Relaxed crystal structures

AgO (P42/nbc), relaxed in r2SCAN:
{"group": "P4_2/nbc", "origin": 2, "cell": {"a": 5.728, "c": 6.8}, "sites": [["Ag", "8j", 0.0619, 0.0619, 0.25], ["O", "8h", 0.618, 0.25, 0]]}

Na4SiO4 (P-1), relaxed in r2SCANh:
{"group": "P-1", "cell": {"a": 5.54, "b": 5.548, "c": 8.365, "alpha": 71.81, "beta": 80.87, "gamma": 67.52}, "sites": [["Na", "2i", 0.2314, 0.4827, 0.062], ["Na", "2i", 0.2358, 0.597, 0.67], ["Na", "2i", 0.2567, 0.2357, 0.4815], ["Na", "2i", 0.2664, 0.0458, 0.8903], ["Si", "2i", 0.2242, 0.843, 0.252], ["O", "2i", 0.042, 0.1498, 0.1478], ["O", "2i", 0.0416, 0.6535, 0.306], ["O", "2i", 0.3534, 0.8467, 0.413], ["O", "2i", 0.4638, 0.709, 0.1256]]}
